Relaxed structures from a DFT study of the etch step (*O)SiF3 + PF5(g) → *OPF4 + SiF4(g) (PF5 breaking the last Si-O back bond; once the site has reacted with 2 HF) on amorphous SiO2 with 4.1 OH per nm²

They can include metastable forms, forms that only their symmetry keeps from distorting, and reference structures, such as a clean host or a free molecule. Many lattices were held, and may come from another functional. Learned potentials proposed many of the starting structures, and made any amorphous part.

A slab (8 F, 13 H, 59 O, 1 P and 29 Si atoms), relaxed in r2SCAN+rVV10 with the first 34 atoms held:
110
Lattice="12.0481 0 0 -0.1842 12.0409 0 0 0 27.5" pbc="T T F"
H 6.495 8.504 6
H 1.397 2.37 6.221
H 5.891 4.253 6.189
H 11.44 11.547 6.235
O 0.269 11.591 6.618
O 0.771 2.226 6.933
O 8.161 3.645 7.092
H 10.633 4.226 7.212
Si 6.606 3.958 7.436
Si 6.571 8.685 7.449
Si 0.771 0.764 7.654
O 7.192 10.182 7.743
H 2.94 4.14 7.884
Si 9.444 3.98 8.027
O 5.941 2.668 8.148
O 7.549 7.546 8.092
O 5.076 8.57 8.086
O 2.237 0.405 8.21
O 6.488 5.182 8.481
O 9.145 0.083 8.704
O 11.695 0.874 8.784
O 9.067 5.368 8.81
O 3.884 10.753 8.875
O 9.703 2.679 8.951
Si 7.654 6.183 8.968
Si 7.948 10.878 9
Si 3.326 0.06 9.347
Si 10.2 1.178 9.301
Si 4.285 9.267 9.312
O 8.806 9.659 9.647
O 2.968 8.441 9.835
O 6.863 11.426 10.101
O 5.329 9.28 10.562
O 2.308 11.819 10.685
Si 2.952 4.269 9.348
O 2.977 5.868 9.487
Si 5.348 2.519 9.65
O 4.481 1.15 9.66
O 4.321 3.708 10.001
O 1.72 3.577 10.181
O 7.346 6.47 10.526
Si 2.873 7.019 10.585
O 6.581 2.663 10.687
O 10.27 1.047 10.906
Si 9.267 9.524 11.197
O 1.457 6.79 11.34
O 10.811 9.917 11.392
O 4.175 7.032 11.567
Si 1.291 3.249 11.723
Si 7.145 11.528 11.71
O 11.725 3.076 11.789
O 9.02 8.038 11.753
O 9.039 3.154 11.902
Si 4.99 8.408 11.919
Si 10.375 2.213 12.032
Si 7.525 2.535 11.999
Si 7.692 7.132 11.95
O 7.785 0.954 12.149
O 8.366 10.54 12.07
Si 2.06 0.274 12.154
O 2.045 1.899 12.245
O 0.363 11.796 12.329
O 6.441 8.019 12.503
O 1.705 4.524 12.663
Si 11.633 10.431 12.679
O 5.945 11.182 12.746
Si 1.223 6.075 12.779
O 4.003 9.229 12.894
O 8.014 6.038 13.081
O 0.581 9.228 13.079
O 6.751 3.055 13.319
O 11.733 6.122 13.317
O 2.796 11.599 13.278
O 10.419 1.518 13.489
O 2.025 7.053 13.819
H 7.203 3.662 13.942
O 10.652 10.889 13.901
Si 3.436 10.28 13.988
Si 1.276 8.424 14.313
H 6.556 1.455 14.399
Si 6.089 11.229 14.394
Si 10.731 0.344 14.544
Si 8.238 6.216 14.682
O 6.675 0.652 14.939
Si 11.33 6.511 14.864
O 9.747 6.745 14.949
O 2.348 9.477 14.912
O 7.175 10.139 14.939
O 4.643 10.75 14.941
H 8.09 10.448 14.969
O 8.026 4.674 15.175
O 0.026 0.806 15.32
O 0.064 7.902 15.275
H 7.186 8.148 15.264
O 7.189 7.188 15.41
O 9.464 0.227 15.568
H 11.606 4.476 15.796
O 11.851 5.396 15.915
H 0.291 0.29 16.088
H 7.952 4.435 16.102
F 9.748 9.321 16.415
F 8.206 2.305 16.645
Si 8.836 0.882 16.881
F 11.37 10.593 17.179
F 7.608 11.957 17.528
P 10.532 9.349 17.744
F 9.977 1.111 17.942
F 11.856 8.632 18.048
F 9.728 8.089 18.241
F 9.95 10.227 18.859

A slab (8 F, 13 H, 59 O, 1 P and 29 Si atoms), relaxed in r2SCAN+rVV10 with the first 34 atoms held:
110
Lattice="12.0481 0 0 -0.1842 12.0409 0 0 0 27.5" pbc="T T F"
H 6.495 8.504 6
H 1.397 2.37 6.221
H 5.891 4.253 6.189
H 11.44 11.547 6.235
O 0.269 11.591 6.618
O 0.771 2.226 6.933
O 8.161 3.645 7.092
H 10.633 4.226 7.212
Si 6.606 3.958 7.436
Si 6.571 8.685 7.449
Si 0.771 0.764 7.654
O 7.192 10.182 7.743
H 2.94 4.14 7.884
Si 9.444 3.98 8.027
O 5.941 2.668 8.148
O 7.549 7.546 8.092
O 5.076 8.57 8.086
O 2.237 0.405 8.21
O 6.488 5.182 8.481
O 9.145 0.083 8.704
O 11.695 0.874 8.784
O 9.067 5.368 8.81
O 3.884 10.753 8.875
O 9.703 2.679 8.951
Si 7.654 6.183 8.968
Si 7.948 10.878 9
Si 3.326 0.06 9.347
Si 10.2 1.178 9.301
Si 4.285 9.267 9.312
O 8.806 9.659 9.647
O 2.968 8.441 9.835
O 6.863 11.426 10.101
O 5.329 9.28 10.562
O 2.308 11.819 10.685
Si 2.93 4.269 9.353
O 2.964 5.867 9.501
Si 5.342 2.524 9.648
O 4.486 1.148 9.66
O 4.299 3.698 10.001
O 1.69 3.589 10.187
O 7.358 6.46 10.535
Si 2.865 7.024 10.596
O 6.582 2.698 10.675
O 10.247 1.04 10.903
Si 9.275 9.531 11.194
O 1.454 6.794 11.362
O 10.833 9.872 11.369
O 4.167 7.042 11.579
Si 1.273 3.247 11.733
Si 7.156 11.531 11.713
O 11.715 3.033 11.836
O 9.008 8.053 11.764
O 9.039 3.139 11.935
Si 4.984 8.421 11.923
Si 7.51 2.558 11.998
Si 7.688 7.138 11.957
Si 2.047 0.287 12.141
Si 10.358 2.175 12.059
O 8.417 10.59 12.054
O 7.719 0.975 12.161
O 2.054 1.908 12.233
O 0.344 11.8 12.243
O 6.434 8.024 12.501
Si 11.694 10.395 12.619
O 1.686 4.523 12.671
Si 1.209 6.071 12.796
O 5.978 11.132 12.756
O 4.003 9.246 12.9
O 0.696 9.224 12.972
O 8.012 6.075 13.123
O 6.726 3.119 13.3
O 11.719 6.13 13.337
O 2.765 11.607 13.27
O 10.361 1.395 13.479
O 2.018 7.037 13.849
H 7.133 3.779 13.887
O 10.799 10.828 13.915
Si 3.427 10.306 13.983
Si 1.291 8.446 14.275
H 6.539 1.526 14.395
Si 6.071 11.293 14.396
Si 11.01 0.319 14.473
Si 8.183 6.359 14.721
O 6.625 0.719 14.927
O 0.425 0.85 14.901
Si 11.332 6.566 14.872
O 2.351 9.487 14.91
O 4.611 10.824 14.932
O 9.743 6.681 15.01
O 7.187 10.242 14.965
F 10.066 3.698 15.082
H 7.237 8.434 15.105
O 0.028 7.999 15.205
O 7.233 7.486 15.343
O 7.712 4.937 15.402
O 10.01 0.232 15.805
H 0.732 0.644 15.789
H 7.634 10.57 15.76
O 11.918 5.452 15.91
H 7.065 5.029 16.109
Si 9.874 3.51 16.624
H 0.409 5.786 16.631
F 8.636 2.586 16.88
F 11.136 2.76 17.178
F 8.3 11.406 17.236
P 9.902 11.571 17.185
F 10.025 10.032 17.281
F 11.512 11.66 17.27
F 9.67 4.82 17.454
F 10.004 0.362 18.481

A slab (8 F, 13 H, 59 O, 1 P and 29 Si atoms), relaxed in r2SCAN+rVV10 with the first 34 atoms held:
110
Lattice="12.0481 0 0 -0.1842 12.0409 0 0 0 27.5" pbc="T T F"
H 6.495 8.504 6
H 1.397 2.37 6.221
H 5.891 4.253 6.189
H 11.44 11.547 6.235
O 0.269 11.591 6.618
O 0.771 2.226 6.933
O 8.161 3.645 7.092
H 10.633 4.226 7.212
Si 6.606 3.958 7.436
Si 6.571 8.685 7.449
Si 0.771 0.764 7.654
O 7.192 10.182 7.743
H 2.94 4.14 7.884
Si 9.444 3.98 8.027
O 5.941 2.668 8.148
O 7.549 7.546 8.092
O 5.076 8.57 8.086
O 2.237 0.405 8.21
O 6.488 5.182 8.481
O 9.145 0.083 8.704
O 11.695 0.874 8.784
O 9.067 5.368 8.81
O 3.884 10.753 8.875
O 9.703 2.679 8.951
Si 7.654 6.183 8.968
Si 7.948 10.878 9
Si 3.326 0.06 9.347
Si 10.2 1.178 9.301
Si 4.285 9.267 9.312
O 8.806 9.659 9.647
O 2.968 8.441 9.835
O 6.863 11.426 10.101
O 5.329 9.28 10.562
O 2.308 11.819 10.685
Si 2.942 4.268 9.351
O 2.964 5.867 9.499
Si 5.345 2.52 9.649
O 4.482 1.15 9.659
O 4.313 3.706 10
O 1.71 3.579 10.185
O 7.345 6.473 10.526
Si 2.873 7.023 10.593
O 6.578 2.674 10.685
O 10.267 1.046 10.905
Si 9.272 9.523 11.195
O 1.463 6.808 11.365
O 10.822 9.901 11.377
O 4.176 7.037 11.573
Si 1.281 3.248 11.729
Si 7.151 11.527 11.711
O 11.719 3.067 11.798
O 9.02 8.038 11.755
O 9.036 3.153 11.902
Si 4.993 8.413 11.921
Si 10.367 2.205 12.04
Si 7.521 2.539 11.997
Si 7.691 7.134 11.95
O 7.775 0.958 12.143
O 8.382 10.549 12.064
Si 2.061 0.278 12.152
O 2.045 1.902 12.244
O 0.366 11.79 12.313
O 6.443 8.025 12.504
O 1.69 4.529 12.666
Si 11.637 10.425 12.661
Si 1.218 6.077 12.791
O 5.963 11.168 12.755
O 4.005 9.236 12.895
O 8.004 6.038 13.08
O 0.59 9.222 13.067
O 6.744 3.06 13.315
O 11.724 6.153 13.32
O 2.798 11.607 13.28
O 10.393 1.494 13.488
H 7.202 3.657 13.944
O 2.006 7.045 13.857
O 10.66 10.873 13.883
Si 3.449 10.294 13.987
Si 1.287 8.442 14.305
H 6.58 1.45 14.398
Si 6.111 11.229 14.405
Si 10.768 0.329 14.533
Si 8.222 6.209 14.683
O 6.716 0.651 14.937
Si 11.298 6.514 14.853
O 9.725 6.77 14.949
O 2.36 9.484 14.909
O 4.652 10.769 14.942
O 7.183 10.13 14.958
H 8.094 10.441 15.042
O 0.101 0.798 15.231
O 8.024 4.665 15.164
O 0.039 7.942 15.281
H 7.169 8.132 15.275
O 7.164 7.17 15.411
O 9.552 0.19 15.614
O 11.815 5.306 15.79
H 0.464 0.248 15.931
H 8.102 4.373 16.076
F 10.124 9.246 16.509
F 0.021 10.268 16.578
F 8.401 2.299 16.722
H 11.854 5.443 16.74
Si 8.958 0.842 16.943
P 11.449 9.006 17.315
F 10.953 7.534 17.622
F 7.659 11.976 17.553
F 0.857 8.554 17.675
F 10.099 0.977 18.017
F 11.057 9.678 18.638

A slab (8 F, 13 H, 59 O, 1 P and 29 Si atoms), relaxed in r2SCAN+rVV10 with the first 34 atoms held:
110
Lattice="12.0481 0 0 -0.1842 12.0409 0 0 0 27.5" pbc="T T F"
H 6.495 8.504 6
H 1.397 2.37 6.221
H 5.891 4.253 6.189
H 11.44 11.547 6.235
O 0.269 11.591 6.618
O 0.771 2.226 6.933
O 8.161 3.645 7.092
H 10.633 4.226 7.212
Si 6.606 3.958 7.436
Si 6.571 8.685 7.449
Si 0.771 0.764 7.654
O 7.192 10.182 7.743
H 2.94 4.14 7.884
Si 9.444 3.98 8.027
O 5.941 2.668 8.148
O 7.549 7.546 8.092
O 5.076 8.57 8.086
O 2.237 0.405 8.21
O 6.488 5.182 8.481
O 9.145 0.083 8.704
O 11.695 0.874 8.784
O 9.067 5.368 8.81
O 3.884 10.753 8.875
O 9.703 2.679 8.951
Si 7.654 6.183 8.968
Si 7.948 10.878 9
Si 3.326 0.06 9.347
Si 10.2 1.178 9.301
Si 4.285 9.267 9.312
O 8.806 9.659 9.647
O 2.968 8.441 9.835
O 6.863 11.426 10.101
O 5.329 9.28 10.562
O 2.308 11.819 10.685
Si 2.945 4.27 9.349
O 2.974 5.868 9.492
Si 5.344 2.52 9.648
O 4.482 1.149 9.659
O 4.312 3.704 10
O 1.71 3.585 10.183
O 7.345 6.469 10.527
Si 2.875 7.022 10.589
O 6.575 2.672 10.687
O 10.269 1.049 10.906
Si 9.269 9.522 11.196
O 1.46 6.801 11.349
O 10.817 9.905 11.386
O 4.174 7.037 11.572
Si 1.282 3.252 11.726
Si 7.149 11.528 11.711
O 11.718 3.075 11.798
O 9.018 8.036 11.754
O 9.033 3.16 11.893
Si 4.992 8.413 11.921
Si 10.364 2.213 12.034
Si 7.521 2.539 11.996
Si 7.69 7.131 11.951
O 7.781 0.959 12.141
O 8.376 10.546 12.065
Si 2.058 0.277 12.152
O 2.041 1.903 12.242
O 0.363 11.792 12.315
O 6.441 8.021 12.504
O 1.688 4.529 12.669
Si 11.63 10.431 12.672
Si 1.216 6.083 12.782
O 5.958 11.176 12.753
O 4.007 9.238 12.895
O 8.007 6.036 13.083
O 0.572 9.226 13.091
O 6.749 3.058 13.319
O 11.724 6.154 13.312
O 2.792 11.606 13.281
O 10.388 1.522 13.491
O 2.013 7.052 13.837
H 7.202 3.663 13.942
O 10.65 10.897 13.885
Si 3.444 10.291 13.989
Si 1.282 8.433 14.318
H 6.58 1.452 14.399
Si 6.103 11.231 14.403
Si 10.748 0.349 14.536
Si 8.23 6.216 14.685
O 6.709 0.652 14.938
Si 11.313 6.508 14.862
O 9.738 6.76 14.941
O 2.358 9.48 14.912
O 4.645 10.774 14.942
O 7.175 10.13 14.952
H 8.087 10.437 15.041
O 0.073 0.838 15.244
O 8.036 4.673 15.18
O 0.058 7.91 15.295
H 7.174 8.141 15.279
O 7.174 7.179 15.412
O 9.526 0.215 15.605
H 11.67 4.451 15.713
H 0.453 0.276 15.926
O 11.845 5.379 15.887
H 7.983 4.433 16.109
F 10.07 9.356 16.449
F -0.025 10.327 16.586
F 8.345 2.292 16.732
Si 8.913 0.839 16.939
P 11.327 9.126 17.366
F 7.624 11.948 17.53
F 10.791 7.687 17.672
F 0.705 8.663 17.802
F 10.051 0.974 18.016
F 10.875 9.876 18.623
